Relaxed structures from a DFT study of the 180° domain wall on (010) in polar orthorhombic (Pca21) Hf0.958Si0.042O2

They can include metastable forms and reference structures, such as a clean host or a free molecule. Learned potentials proposed many of the starting structures, and made any amorphous part.

The alloy with the wall at one place (Hf69O144Si3), relaxed in r2SCAN+rVV10:
216
Lattice="5.0296 5.2583 0 -5.0296 5.2583 0 0.1635 -0.4456 45.1749" pbc="T T T"
O 1.294 6.348 0.034
O -1.251 6.859 0.077
O 1.306 9.048 0.141
O -1.265 1.623 0.173
Hf 2.669 5.254 1.24
Hf 0.125 2.695 1.255
Hf -2.512 5.306 1.253
Hf 0.131 7.819 1.253
O -1.345 8.849 2.167
O 1.55 1.713 2.315
O 1.539 6.923 2.438
O -1.285 3.648 2.497
O 1.29 4.258 2.531
O -1.061 6.266 2.491
O 4.139 6.111 2.651
O -3.88 4.348 2.814
Hf 2.646 2.718 3.646
Si -4.992 5.236 3.722
Hf -0.015 5.157 3.764
Hf -2.526 2.709 3.877
O 3.99 4.32 4.65
O -4.017 6.123 4.778
O 1.231 6.222 4.936
O -1.353 6.806 4.989
O -1.431 1.631 5.139
O 1.479 3.612 5.122
O -1.137 4.122 5.086
O 1.417 8.837 5.364
Hf 0.091 2.416 6.191
Hf -2.55 5.262 6.18
Hf 2.661 5.256 6.151
Hf 0.122 7.518 6.277
O -0.763 5.812 7.235
O 4.371 5.819 7.2
O -3.256 6.959 7.187
O 1.77 6.88 7.327
O -0.797 8.519 7.746
O -0.738 3.192 7.847
O 1.763 4.324 7.79
O -3.218 4.355 7.886
Hf 2.533 2.621 8.835
Hf 0.044 4.941 8.844
Hf -2.473 2.622 8.887
Hf 0.039 10.209 8.856
O -1.22 1.265 9.878
O -3.738 6.288 9.867
O 1.288 6.265 9.912
O -1.224 6.54 9.863
O 1.306 3.636 10.207
O -1.206 3.908 10.226
O 3.811 3.895 10.185
O 1.294 8.9 10.236
Hf 0.028 2.313 11.218
Hf -2.494 5.237 11.217
Hf 2.544 5.22 11.226
Hf 0.019 7.559 11.218
O 1.727 1.68 12.285
O -0.796 5.862 12.296
O 4.25 5.856 12.286
O 1.722 6.928 12.304
O -0.728 8.459 12.848
O -0.717 3.192 12.857
O -3.228 4.348 12.86
O 1.792 4.338 12.858
Hf -2.416 2.54 13.877
Hf 0.085 4.983 13.883
Hf -2.418 7.79 13.88
Hf 0.085 10.237 13.885
O -1.261 1.284 15.093
O 1.271 3.495 15.102
O -1.239 4.001 15.111
O 3.785 3.993 15.115
O -3.778 6.203 15.123
O 1.248 6.202 15.13
O -1.262 6.553 15.105
O 1.267 8.755 15.096
Hf -0.069 2.508 16.311
Hf -2.594 4.956 16.323
Hf 2.433 4.959 16.315
Hf -0.062 7.773 16.317
O -1.793 3.134 17.33
O 0.741 4.287 17.36
O -1.762 8.42 17.383
O 0.732 9.563 17.356
O 0.785 1.629 17.923
O -1.723 5.805 17.931
O 3.297 5.799 17.932
O 0.788 6.891 17.918
Hf 0.001 5.186 18.981
Hf 4.992 5.178 18.988
Hf -2.537 7.511 18.976
Hf 2.508 7.515 18.977
O 1.23 3.579 19.994
O -1.284 3.839 19.956
O 1.212 8.843 19.97
O 3.72 3.855 20.088
O -1.276 1.232 20.332
O -3.805 6.222 20.322
O 1.247 6.224 20.322
O -1.287 6.473 20.346
Hf -0.002 2.564 21.342
Hf -2.549 4.865 21.287
Hf -0.049 7.837 21.35
Hf 2.465 4.89 21.4
O -1.747 3.185 22.344
O 0.653 4.376 22.293
O 0.716 9.576 22.297
O 3.184 3.068 22.59
O 3.37 5.789 22.948
O 0.849 6.95 22.895
O 0.889 1.778 23.02
O -1.942 5.832 22.987
Si -2.603 7.376 23.832
Hf -0.098 5.347 23.892
Hf 0.094 -0.041 23.992
Hf 2.578 7.497 23.966
O 1.656 3.347 24.875
O -1.063 3.936 24.997
O -1.296 6.843 24.968
O 1.391 8.813 24.953
O 4.064 4.103 25.216
O -1.205 1.32 25.305
O -3.666 6.166 25.31
O 1.224 6.162 25.283
Hf 0.199 2.54 26.24
Hf -2.46 4.79 26.349
Hf 2.587 4.884 26.287
Hf 0.01 7.836 26.279
O -1.651 3.086 27.294
O 0.837 4.254 27.257
O 3.346 3.134 27.372
O -4.151 4.245 27.364
O 0.841 1.623 27.946
O -1.606 5.782 27.866
O 0.847 6.901 27.929
O 3.342 5.709 27.976
Hf 0.128 5.174 28.934
Hf 2.614 7.475 28.936
Hf 0.059 -0.095 28.983
Hf -2.434 7.464 28.966
O 1.347 3.566 29.943
O -1.164 3.81 29.913
O 1.332 8.818 29.952
O 3.837 3.811 30.073
O -1.163 1.201 30.321
O -3.688 6.197 30.312
O 1.36 6.196 30.303
O -1.167 6.423 30.302
Hf 0.116 2.544 31.309
Hf -2.429 4.82 31.258
Hf 0.073 7.8 31.318
Hf 2.582 4.861 31.374
O -1.628 3.149 32.317
O -4.199 4.278 32.275
O 0.768 4.345 32.26
O 3.292 3.034 32.551
O 3.476 5.75 32.931
O 0.961 6.915 32.871
O 0.999 1.744 32.993
O -1.829 5.798 32.953
Si -2.49 7.352 33.793
Hf 0.012 5.311 33.866
Hf 2.687 7.463 33.942
Hf 0.206 -0.072 33.966
O 1.762 3.315 34.838
O -3.531 3.517 34.931
O -1.19 6.812 34.929
O -0.958 3.903 34.973
O 4.176 4.074 35.19
O -1.1 1.293 35.284
O -3.566 6.126 35.301
O 1.328 6.13 35.26
Hf 0.312 2.507 36.218
Hf 0.108 7.799 36.25
Hf -2.355 4.753 36.322
Hf 2.696 4.851 36.265
O 0.936 4.231 37.224
O -1.535 3.06 37.288
O 3.426 3.083 37.313
O -4.039 4.198 37.346
O -1.505 5.748 37.836
O 0.946 1.6 37.928
O 0.948 6.87 37.915
O 3.448 5.68 37.95
Hf 0.217 5.137 38.908
Hf -2.319 7.439 38.943
Hf 2.708 7.445 38.912
Hf 0.188 -0.125 38.955
O 1.452 3.55 39.913
O -1.061 3.778 39.926
O 3.975 3.761 39.943
O -3.577 3.527 39.967
O -1.072 1.147 40.297
O -3.584 6.163 40.309
O 1.438 6.162 40.306
O -1.064 6.38 40.263
Hf 0.19 2.503 41.284
Hf -2.312 4.791 41.278
Hf 2.709 4.806 41.272
Hf 0.192 7.724 41.299
O 3.448 3.072 42.288
O 0.97 4.227 42.315
O -1.547 3.092 42.356
O -4.049 4.194 42.354
O 0.893 1.628 42.943
O -1.584 5.712 42.908
O 3.417 5.744 42.923
O 0.891 6.894 42.999
Hf 0.088 -0.166 43.888
Hf 0.105 5.029 43.943
Hf -2.348 7.44 43.948
Hf 2.657 7.443 43.997
O 3.894 3.808 44.897
O 1.425 3.351 45.144
O -1.116 3.788 45.065
O -3.588 5.925 45.165

The alloy with the wall at one place (Hf69O144Si3), relaxed in r2SCAN+rVV10:
216
Lattice="5.0296 5.2583 0 -5.0296 5.2583 0 0.1635 -0.4456 45.1749" pbc="T T T"
O -3.777 6.323 -0.001
O 1.275 6.302 0.057
O -1.271 6.815 0.081
O 1.269 9.01 0.14
O -1.281 1.587 0.17
Hf 0.102 2.666 1.266
Hf 2.681 5.238 1.254
Hf -2.516 5.282 1.267
Hf 0.105 7.779 1.256
O -1.323 8.85 2.195
O 1.575 1.732 2.3
O -1.279 3.647 2.499
O 1.297 4.263 2.529
O -1.059 6.251 2.495
O 1.535 6.935 2.461
O 4.171 6.119 2.632
O -3.849 4.38 2.837
Hf 2.642 2.732 3.661
Si -4.959 5.279 3.734
Hf 0.034 5.199 3.777
Hf -2.527 2.756 3.89
O 4.022 4.375 4.666
O -3.97 6.193 4.764
O 1.27 6.285 4.949
O -1.307 6.865 4.992
O -1.383 1.688 5.123
O 1.504 3.679 5.125
O -1.107 4.18 5.091
O 1.45 8.91 5.384
Hf 0.124 2.479 6.2
Hf -2.502 5.335 6.188
Hf 2.713 5.327 6.157
Hf 0.163 7.582 6.292
O -0.595 0.627 7.194
O -0.703 5.874 7.236
O -3.195 7.047 7.18
O 1.837 6.969 7.324
O 1.826 4.41 7.805
O -0.733 8.593 7.768
O -0.676 3.266 7.862
O -3.155 4.442 7.903
Hf 2.583 2.711 8.847
Hf -2.423 2.711 8.902
Hf 0.099 5.019 8.861
Hf 0.095 10.288 8.873
O -1.158 6.613 9.849
O -1.153 1.338 9.862
O -3.673 6.395 9.853
O 1.352 6.371 9.895
O 1.365 3.755 10.226
O -1.148 3.968 10.248
O 3.869 3.958 10.206
O 1.352 9.022 10.257
Hf 0.109 2.386 11.222
Hf 2.627 5.339 11.22
Hf -2.408 5.355 11.214
Hf 0.1 7.634 11.221
O -0.58 0.615 12.201
O 1.929 1.859 12.206
O -0.595 5.879 12.212
O 1.933 7.112 12.213
O -0.579 3.249 12.922
O -3.093 4.49 12.918
O 1.924 4.482 12.914
O -0.588 8.516 12.912
Hf -2.4 2.726 13.898
Hf 2.629 2.726 13.902
Hf 0.113 5.016 13.903
Hf 0.118 10.276 13.901
O -1.138 1.336 14.872
O -3.653 6.411 14.879
O 1.375 6.408 14.872
O -1.14 6.596 14.876
O -3.651 3.784 15.27
O 1.378 3.779 15.273
O -1.138 3.966 15.273
O 3.891 3.968 15.265
Hf 0.116 2.391 16.239
Hf -2.391 5.357 16.238
Hf 2.637 5.363 16.238
Hf 0.127 7.649 16.235
O -0.576 0.633 17.234
O 1.926 1.851 17.249
O -0.573 5.893 17.228
O 1.949 7.13 17.223
O -0.553 3.262 17.937
O -3.067 4.5 17.945
O 1.943 4.496 17.93
O -0.561 8.535 17.92
Hf -2.367 2.722 18.931
Hf 2.664 2.749 18.901
Hf -4.867 5.038 18.92
Hf 0.13 5.032 18.922
O -1.094 1.365 19.921
O 1.415 6.389 19.9
O -1.117 6.633 19.875
O -3.609 6.396 20
O 3.916 4.012 20.237
O -3.633 3.746 20.28
O 1.412 3.764 20.294
O -1.127 3.995 20.271
Hf 0.099 7.661 21.239
Hf 0.18 2.397 21.28
Hf -2.37 5.346 21.323
Hf 2.653 5.323 21.274
O -0.569 5.876 22.182
O -0.633 0.697 22.297
O 1.792 7.002 22.323
O 1.945 1.9 22.514
O -0.686 3.314 22.829
O -0.828 8.529 22.819
O -3.21 4.447 22.898
O 1.963 4.427 22.98
Hf -2.329 2.641 23.839
Si 2.753 2.842 23.762
Hf 0.084 4.998 23.864
Hf 0.073 10.253 23.942
O -1.405 6.808 24.655
O 1.378 3.22 24.928
O -1.306 1.284 24.959
O 1.199 8.583 25.043
O 3.713 3.965 25.059
O -1.22 4.037 25.153
O 1.047 6.003 25.334
O -3.94 5.935 25.43
Hf -0.005 2.325 26.247
Hf -0.2 7.582 26.218
Hf 2.329 4.743 26.348
Hf -2.737 4.646 26.44
O -1.854 2.864 27.276
O 3.133 2.923 27.305
O 0.675 4.033 27.326
O 0.61 9.257 27.404
O -1.772 5.611 27.891
O 3.214 5.552 27.946
O 0.684 6.682 27.902
O 0.685 1.425 27.962
Hf 2.428 7.307 28.943
Hf -0.041 5.006 28.963
Hf 4.929 4.996 29.013
Hf -2.602 7.314 28.962
O -1.341 3.644 29.915
O 1.182 3.401 29.967
O 1.167 8.653 29.971
O 3.662 3.648 30.07
O -3.843 6.041 30.327
O 1.199 6.03 30.309
O -1.33 6.27 30.314
O 3.698 6.295 30.322
Hf -0.049 2.384 31.314
Hf -2.581 4.672 31.276
Hf -0.098 7.644 31.34
Hf 2.426 4.7 31.398
O -1.783 3.002 32.323
O 0.606 4.202 32.268
O 0.667 9.398 32.274
O 3.143 2.878 32.572
O 3.333 5.606 32.945
O 0.834 6.781 32.878
O 0.849 1.613 32.991
O -1.968 5.647 32.979
Si -2.645 7.186 33.838
Hf -0.101 5.186 33.882
Hf 0.081 -0.201 33.963
Hf 2.565 7.329 33.962
O 1.637 3.208 34.846
O 1.39 8.669 34.933
O -1.073 3.778 34.98
O -1.29 6.677 34.955
O 4.059 3.948 35.191
O -3.639 6.04 35.242
O -1.195 1.17 35.295
O 1.229 6.019 35.269
Hf 0.204 2.41 36.224
Hf -2.447 4.663 36.325
Hf 2.602 4.746 36.281
Hf 0.01 7.691 36.256
O 0.836 4.134 37.23
O -1.633 2.968 37.29
O 3.337 2.99 37.323
O -4.138 4.117 37.332
O -1.587 5.652 37.842
O 0.875 1.503 37.917
O 0.869 6.785 37.923
O 3.364 5.587 37.96
Hf 0.146 5.054 38.918
Hf 2.634 7.358 38.926
Hf 0.116 -0.213 38.96
Hf -2.393 7.349 38.956
O 1.385 3.469 39.917
O -1.13 3.698 39.93
O 3.907 3.679 39.951
O 1.384 8.707 39.969
O -1.133 1.068 40.3
O -3.649 6.08 40.308
O 1.375 6.082 40.314
O -1.127 6.302 40.269
Hf 0.13 2.427 41.29
Hf -2.367 4.721 41.292
Hf 2.654 4.734 41.287
Hf 0.134 7.648 41.31
O 3.396 3.002 42.297
O 0.912 4.157 42.316
O -1.603 3.018 42.355
O -4.103 4.122 42.358
O 0.858 1.556 42.939
O -1.621 5.64 42.916
O 3.377 5.675 42.933
O 0.854 6.827 43.008
Hf 0.062 -0.224 43.901
Hf 0.086 4.972 43.959
Hf -2.391 7.377 43.96
Hf 2.619 7.391 44.008
O 3.856 3.761 44.912
O 1.376 3.309 45.121
O -1.157 3.745 45.066

The alloy with the wall at one place (Hf69O144Si3), relaxed in r2SCAN+rVV10:
216
Lattice="5.0296 5.2583 0 -5.0296 5.2583 0 0.1635 -0.4456 45.1749" pbc="T T T"
O -3.804 6.335 0.008
O 1.243 6.313 0.054
O -1.3 6.832 0.089
O -1.316 1.596 0.188
O 1.236 9.017 0.152
Hf 0.082 2.655 1.285
Hf 2.632 5.229 1.26
Hf -2.554 5.275 1.273
Hf 0.089 7.778 1.274
O -1.369 8.833 2.183
O 1.536 1.701 2.324
O -1.314 3.631 2.507
O 1.264 4.235 2.55
O -1.087 6.238 2.5
O 1.513 6.903 2.46
O 4.131 6.098 2.652
O -3.896 4.336 2.829
Hf 2.629 2.7 3.668
Si -4.996 5.236 3.736
Hf -0.019 5.16 3.784
Hf -2.539 2.697 3.899
O 3.988 4.32 4.659
O -4.001 6.125 4.778
O 1.247 6.218 4.948
O -1.333 6.804 4.997
O -1.413 1.628 5.141
O 1.484 3.611 5.144
O -1.137 4.116 5.095
O 1.419 8.84 5.382
Hf 0.107 2.406 6.208
Hf -2.533 5.262 6.196
Hf 2.684 5.256 6.165
Hf 0.143 7.505 6.3
O -0.726 5.794 7.237
O 4.412 5.804 7.198
O -3.219 6.969 7.19
O 1.812 6.89 7.33
O 1.803 4.33 7.813
O -0.758 8.512 7.773
O -0.7 3.185 7.869
O -3.179 4.358 7.906
Hf -2.446 2.628 8.909
Hf 2.561 2.629 8.856
Hf 0.073 4.936 8.865
Hf 0.07 10.204 8.877
O -1.177 1.25 9.864
O -3.696 6.308 9.856
O 1.33 6.285 9.897
O -1.181 6.526 9.852
O 1.339 3.669 10.232
O -1.184 9.127 10.21
O -1.172 3.88 10.252
O 1.327 8.935 10.26
Hf 0.087 2.295 11.224
Hf 2.603 5.25 11.225
Hf -2.432 5.265 11.219
Hf 0.079 7.543 11.223
O -0.615 5.784 12.212
O 4.43 5.779 12.201
O -3.122 7.026 12.207
O 1.911 7.02 12.214
O -0.6 3.152 12.924
O -3.114 4.394 12.919
O 1.905 4.388 12.917
O -0.61 8.419 12.915
Hf -2.421 2.628 13.902
Hf 2.607 2.629 13.906
Hf 0.091 4.918 13.904
Hf 0.095 10.177 13.902
O -1.159 1.233 14.869
O -3.673 6.311 14.875
O 1.353 6.308 14.87
O -1.162 6.495 14.875
O 1.355 3.679 15.274
O -1.16 3.864 15.272
O 3.871 3.862 15.268
O 1.355 8.944 15.269
Hf 0.097 2.283 16.236
Hf -2.414 5.256 16.234
Hf 2.618 5.258 16.241
Hf 0.106 7.545 16.234
O -0.584 0.518 17.227
O -0.594 5.788 17.225
O -3.12 7.005 17.246
O 1.934 7.027 17.212
O -0.578 3.154 17.926
O -3.09 4.392 17.94
O 1.935 4.387 17.933
O -0.576 8.417 17.93
Hf -2.396 2.626 18.922
Hf 2.645 2.627 18.91
Hf 0.106 4.917 18.914
Hf 0.143 10.173 18.921
O -1.115 1.246 19.891
O 1.384 6.298 19.868
O -1.138 6.511 19.896
O -3.624 6.275 19.988
O 1.38 3.656 20.276
O -1.151 3.879 20.253
O 3.899 3.879 20.261
O 1.374 8.898 20.288
Hf 2.64 5.249 21.212
Hf 0.153 2.27 21.263
Hf -2.381 5.228 21.332
Hf 0.089 7.537 21.261
O -0.56 5.725 22.199
O -0.627 0.544 22.253
O 1.829 6.911 22.279
O 1.954 1.772 22.478
O -0.775 3.145 22.788
O -3.26 4.333 22.913
O 2.029 4.264 22.889
O -0.775 8.332 22.919
Si 2.702 2.748 23.755
Hf 0.186 4.739 23.793
Hf -2.451 2.584 23.889
Hf 0.03 10.156 23.926
O 1.298 3.117 24.785
O -1.6 6.752 24.787
O -1.313 1.326 24.995
O 1.13 6.075 24.982
O 3.641 3.94 25.079
O -1.177 3.992 25.136
O 1.258 8.664 25.226
O -4.043 5.876 25.377
Hf -0.203 7.518 26.124
Hf 0.117 2.34 26.302
Hf -2.547 4.987 26.345
Hf 2.54 5.241 26.317
O -1.122 6.042 27.344
O 1.339 4.012 27.37
O 1.349 6.735 27.403
O -1.105 3.378 27.613
O 3.865 6.072 27.58
O -1.029 8.731 27.609
O 1.339 1.407 27.713
O -3.485 4.132 27.887
Hf 2.684 2.469 28.771
Hf 0.035 4.969 28.761
Hf 2.547 7.644 28.818
Hf 0.077 -0.179 28.908
O -1.045 6.641 29.828
O 1.451 5.935 29.882
O 1.319 3.366 29.95
O -1.168 1.371 30.11
O -1.174 3.964 30.078
O 3.875 3.981 30.207
O 1.338 8.541 30.221
O -3.752 6.03 30.342
Hf 0.127 2.402 31.339
Hf 2.526 5.048 31.334
Hf -2.534 4.77 31.351
Hf -0.137 7.66 31.407
O 1.012 4.11 32.317
O -1.148 5.948 32.274
O -1.377 3.333 32.559
O -4.002 4.019 32.581
O 1.297 6.629 32.56
O 3.415 3.229 32.692
O 3.844 5.986 32.66
O 1.389 1.513 32.971
Hf -0.022 5.109 33.711
Si 2.541 2.382 33.832
Hf 2.583 7.514 33.859
Hf 0.146 -0.094 34.001
O -1.371 6.757 34.736
O 1.592 3.328 34.851
O 1.403 8.655 35.048
O -1.058 3.982 35.064
O -1.271 1.305 35.209
O 4.044 4.059 35.202
O 1.163 6.055 35.154
O -3.81 6.038 35.492
Hf -0.048 7.703 36.24
Hf 0.142 2.463 36.281
Hf 2.546 4.87 36.279
Hf -2.514 4.697 36.37
O -1.634 3.014 37.335
O 3.274 3.019 37.277
O 0.846 4.174 37.256
O 0.848 9.338 37.414
O -1.595 5.727 37.824
O 3.369 5.645 37.94
O 0.883 6.778 37.861
O 0.813 1.57 37.992
Hf 0.106 5.087 38.922
Hf 2.592 7.396 38.943
Hf 0.086 -0.172 38.981
Hf -2.432 7.41 38.951
O 1.346 3.508 39.938
O -1.168 3.739 39.943
O 3.862 3.721 39.946
O 1.348 8.726 40.001
O -1.181 1.105 40.316
O -3.678 6.114 40.335
O 1.332 6.111 40.301
O -1.164 6.346 40.26
Hf 0.095 2.457 41.305
Hf -2.405 4.753 41.304
Hf 2.612 4.768 41.294
Hf 0.089 7.676 41.326
O 3.356 3.036 42.3
O 0.879 4.188 42.33
O -1.634 3.054 42.372
O -4.139 4.153 42.373
O -1.648 5.68 42.916
O 3.346 5.706 42.938
O 0.82 1.592 42.96
O 0.827 6.851 43.008
Hf 0.022 -0.196 43.911
Hf 2.61 2.146 43.973
Hf 0.042 4.996 43.967
Hf 2.591 7.408 44.018
O 3.818 3.781 44.904
O -1.191 3.759 45.068
O 1.351 3.319 45.156
